Relaxed structures: C2/c SnNb2O6(100) on Fm-3m ZrO2(110)

2 cells of SnNb2O6(100) on 3 of ZrO2(110), with [010] along [001]; the film is strained by +4.2% and −2.9% in the plane and −0.7% along its normal. The learned potential PET-MAD placed the film on the substrate, for up to three pairs of terminations. DFT then relaxed up to 6 Å on each side of the interface, with the rest of the substrate held and the rest of the film rigid, and the same atoms of each slab alone.

The interface (24 Nb, 138 O, 12 Sn and 33 Zr atoms), relaxed in r2SCAN+rVV10:
207
Lattice="0 5.0807 0 -10.7778 0 0 0 0 57.6" pbc="T T F"
O -8.981 1.227 6.855
O -5.389 1.227 6.855
O -1.796 1.227 6.855
O -8.982 3.863 6.855
O -5.389 3.863 6.855
O -1.797 3.863 6.855
Zr -7.184 5.079 7.119
Zr -3.592 5.079 7.119
Zr 0.001 5.079 7.119
Zr -8.98 2.539 8.509
Zr -5.387 2.539 8.509
Zr -1.795 2.539 8.509
O -7.184 1.272 8.692
O -3.592 1.272 8.692
O 0.001 1.272 8.692
O -10.776 3.796 8.691
O -7.184 3.796 8.691
O -3.591 3.796 8.691
O -8.981 1.271 10.485
O -5.388 1.271 10.485
O -1.796 1.271 10.485
O -8.981 3.819 10.486
O -5.389 3.819 10.486
O -1.796 3.819 10.486
Zr -7.186 0 10.559
Zr -3.593 0 10.559
Zr 0 0 10.559
O -7.185 1.27 12.274
O -3.593 1.27 12.274
O 0 1.27 12.274
Zr -8.982 2.54 12.274
Zr -5.389 2.54 12.274
Zr -1.796 2.54 12.274
O -7.185 3.811 12.274
O -3.593 3.811 12.274
O 0 3.811 12.274
Zr -7.185 0 14.07
Zr -3.593 0 14.07
Zr 0 0 14.07
O -8.982 1.27 14.07
O -5.389 1.27 14.07
O -1.796 1.27 14.07
O -8.982 3.811 14.07
O -5.389 3.811 14.07
O -1.796 3.811 14.07
O -7.185 1.27 15.867
O -3.593 1.27 15.867
O 0 1.27 15.867
Zr -8.982 2.54 15.867
Zr -5.389 2.54 15.867
Zr -1.796 2.54 15.867
O -7.185 3.811 15.867
O -3.593 3.811 15.867
O 0 3.811 15.867
Zr -7.185 0 17.663
Zr -3.593 0 17.663
Zr 0 0 17.663
O -8.982 1.27 17.663
O -5.389 1.27 17.663
O -1.796 1.27 17.663
O -8.982 3.811 17.663
O -5.389 3.811 17.663
O -1.796 3.811 17.663
O -7.185 1.27 19.459
O -3.593 1.27 19.459
O 0 1.27 19.459
Zr -8.982 2.54 19.459
Zr -5.389 2.54 19.459
Zr -1.796 2.54 19.459
O -7.185 3.811 19.459
O -3.593 3.811 19.459
O 0 3.811 19.459
O -5.401 1.104 21.199
O -9.017 3.646 21.241
Zr -7.174 5.077 21.208
O -8.972 1.109 21.253
O -1.811 1.086 21.288
O -1.783 3.614 21.297
O -5.335 3.661 21.292
Zr -10.758 5.049 21.252
Zr -3.619 5.057 21.261
O -7.17 1.428 23.023
O -3.677 1.416 23.014
O -0.007 1.416 23.015
O -7.226 3.977 22.984
Zr -1.78 2.431 23.062
Zr -8.976 2.543 23.072
O -10.72 3.968 23.093
Zr -5.421 2.625 23.162
O -3.503 3.922 23.191
O -1.895 0.754 24.643
Zr -7.176 0.072 24.726
O -9.027 1.007 24.668
Zr -3.914 0.083 24.797
O -5.486 1.277 24.814
O -5.528 3.839 24.837
O -8.737 3.575 24.938
Zr -0.065 4.993 24.859
O -1.134 3.263 25.155
Sn -2.688 2.498 26.299
Sn -9.282 2.259 26.513
O -7.231 1.017 26.932
O -4.043 5.062 26.976
O -9.944 4.786 27.075
O -1.465 1.132 27.212
O -5.242 2.808 28.242
O -7.958 3.274 28.253
O -2.536 3.273 28.316
Nb -6.679 1.724 28.581
O -10.568 2.735 28.63
Nb -4.029 4.436 28.7
Nb -9.389 4.409 28.788
Nb -1.241 1.686 28.965
O -5.764 0.165 29.466
O -8.461 0.89 29.524
O -0.356 0.087 29.627
O -3.092 0.847 29.602
O -6.819 2.726 30.633
O -1.48 2.731 30.74
O -9.468 3.422 30.746
O -4.155 3.398 30.657
Nb -8.605 1.842 31.485
Nb -3.279 1.862 31.497
Nb -5.939 4.241 31.486
Nb -0.535 4.291 31.539
O -7.331 0.297 31.955
O -1.942 0.297 31.955
O -10.03 0.736 31.951
O -4.641 0.736 31.951
O -8.197 2.626 33.149
O -2.808 2.626 33.149
O -5.516 3.488 33.156
O -0.127 3.488 33.156
Sn -6.38 1.907 34.377
Sn -0.992 1.907 34.377
Sn -9.018 4.204 34.385
Sn -3.629 4.204 34.385
O -9.89 2.627 35.606
O -4.501 2.627 35.606
O -7.208 3.486 35.61
O -1.819 3.486 35.61
O -10.757 0.292 36.807
O -5.367 0.292 36.807
O -8.063 0.739 36.797
O -2.675 0.739 36.797
Nb -9.464 1.83 37.252
Nb -4.075 1.83 37.252
Nb -6.764 4.268 37.272
Nb -1.375 4.268 37.272
O -5.883 2.718 38.08
O -0.494 2.718 38.08
O -8.579 3.396 38.084
O -3.19 3.396 38.084
O -6.968 0.178 39.154
O -1.579 0.178 39.154
O -9.658 0.852 39.157
O -4.269 0.852 39.157
Nb -6.078 1.738 39.988
Nb -0.689 1.738 39.988
Nb -8.781 4.382 39.97
Nb -3.392 4.382 39.97
O -7.477 2.837 40.437
O -2.088 2.837 40.437
O -10.175 3.276 40.433
O -4.786 3.276 40.433
O -8.342 0.086 41.631
O -2.954 0.086 41.631
O -5.661 0.947 41.638
O -0.272 0.947 41.638
Sn -9.164 1.663 42.868
Sn -3.775 1.663 42.868
Sn -6.526 4.448 42.859
Sn -1.137 4.448 42.859
O -10.036 0.086 44.088
O -4.647 0.086 44.088
O -7.353 0.946 44.093
O -1.964 0.946 44.093
O -5.513 2.832 45.289
O -0.124 2.832 45.289
O -8.209 3.279 45.279
O -2.82 3.279 45.279
Nb -9.61 4.37 45.734
Nb -4.221 4.37 45.734
Nb -6.909 1.727 45.754
Nb -1.52 1.727 45.754
O -6.005 0.193 46.555
O -0.616 0.193 46.555
O -8.701 0.82 46.608
O -3.312 0.82 46.608
O -7.134 2.729 47.62
O -1.745 2.729 47.62
O -9.797 3.417 47.66
O -4.409 3.417 47.66
Nb -8.93 1.834 48.512
Nb -3.541 1.834 48.512
Nb -6.175 4.2 48.463
Nb -0.786 4.2 48.463
O -7.534 0.329 49.005
O -2.145 0.329 49.005
O -10.377 0.773 49.02
O -4.988 0.773 49.02
O -5.833 3.361 50.037
O -0.444 3.361 50.037
O -8.409 2.468 50.128
O -3.02 2.468 50.128
Sn -6.583 1.522 50.759
Sn -1.194 1.522 50.759

The strained slab of C2/c SnNb2O6(100) alone (24 Nb, 72 O and 12 Sn atoms), relaxed in r2SCAN+rVV10:
108
Lattice="0 5.0807 0 -10.7778 0 0 0 0 38.4" pbc="T T F"
Sn -8.993 2.051 7.068
Sn -3.603 2.052 7.068
O -7.157 1.103 7.712
O -1.768 1.103 7.712
O -9.726 0.214 7.796
O -4.337 0.215 7.795
O -10.542 2.794 8.79
O -5.154 2.795 8.789
O -8.004 3.248 8.824
O -2.615 3.248 8.824
Nb -6.611 1.745 9.31
Nb -1.222 1.745 9.31
Nb -9.361 4.461 9.371
Nb -3.973 4.462 9.371
O -5.744 0.158 10.164
O -0.355 0.158 10.164
O -8.413 0.861 10.199
O -3.024 0.861 10.2
O -6.834 2.761 11.211
O -1.445 2.761 11.211
O -9.531 3.393 11.266
O -4.143 3.393 11.266
Nb -8.617 1.854 12.073
Nb -3.229 1.854 12.073
Nb -5.926 4.279 12.086
Nb -0.538 4.279 12.086
O -7.316 0.313 12.536
O -1.927 0.313 12.536
O -10.014 0.752 12.533
O -4.625 0.752 12.533
O -8.181 2.642 13.73
O -2.792 2.642 13.73
O -5.5 3.504 13.737
O -0.111 3.504 13.737
Sn -6.365 1.924 14.958
Sn -0.976 1.924 14.958
Sn -9.002 4.22 14.967
Sn -3.614 4.22 14.967
O -9.874 2.643 16.187
O -4.486 2.643 16.187
O -7.192 3.503 16.192
O -1.803 3.503 16.192
O -10.741 0.308 17.388
O -5.352 0.308 17.388
O -8.048 0.755 17.378
O -2.659 0.755 17.378
Nb -9.448 1.846 17.833
Nb -4.059 1.846 17.833
Nb -6.748 4.284 17.853
Nb -1.359 4.284 17.853
O -5.867 2.734 18.661
O -0.478 2.734 18.661
O -8.563 3.413 18.665
O -3.174 3.413 18.665
O -6.952 0.194 19.735
O -1.563 0.194 19.735
O -9.642 0.869 19.738
O -4.253 0.869 19.738
Nb -6.063 1.755 20.57
Nb -0.674 1.755 20.57
Nb -8.765 4.398 20.551
Nb -3.376 4.398 20.551
O -7.461 2.853 21.018
O -2.072 2.853 21.018
O -10.16 3.292 21.015
O -4.771 3.292 21.015
O -8.327 0.102 22.212
O -2.938 0.102 22.212
O -5.646 0.964 22.219
O -0.257 0.964 22.219
Sn -9.148 1.68 23.449
Sn -3.759 1.68 23.449
Sn -6.51 4.464 23.44
Sn -1.121 4.464 23.44
O -10.02 0.102 24.669
O -4.631 0.102 24.669
O -7.338 0.962 24.674
O -1.949 0.962 24.674
O -5.498 2.849 25.87
O -0.109 2.849 25.87
O -8.193 3.295 25.86
O -2.804 3.295 25.86
Nb -6.894 1.744 26.335
Nb -1.505 1.744 26.335
Nb -9.594 4.386 26.316
Nb -4.205 4.386 26.316
O -5.989 0.209 27.136
O -0.6 0.209 27.136
O -8.685 0.836 27.189
O -3.296 0.836 27.189
O -7.118 2.746 28.201
O -1.729 2.746 28.201
O -9.782 3.433 28.241
O -4.393 3.433 28.241
Nb -6.159 4.216 29.044
Nb -0.77 4.216 29.044
Nb -8.915 1.85 29.094
Nb -3.526 1.85 29.094
O -7.519 0.345 29.586
O -2.13 0.345 29.586
O -10.361 0.789 29.602
O -4.972 0.789 29.602
O -5.817 3.377 30.618
O -0.429 3.377 30.618
O -8.393 2.484 30.709
O -3.004 2.484 30.709
Sn -6.567 1.538 31.34
Sn -1.178 1.538 31.34
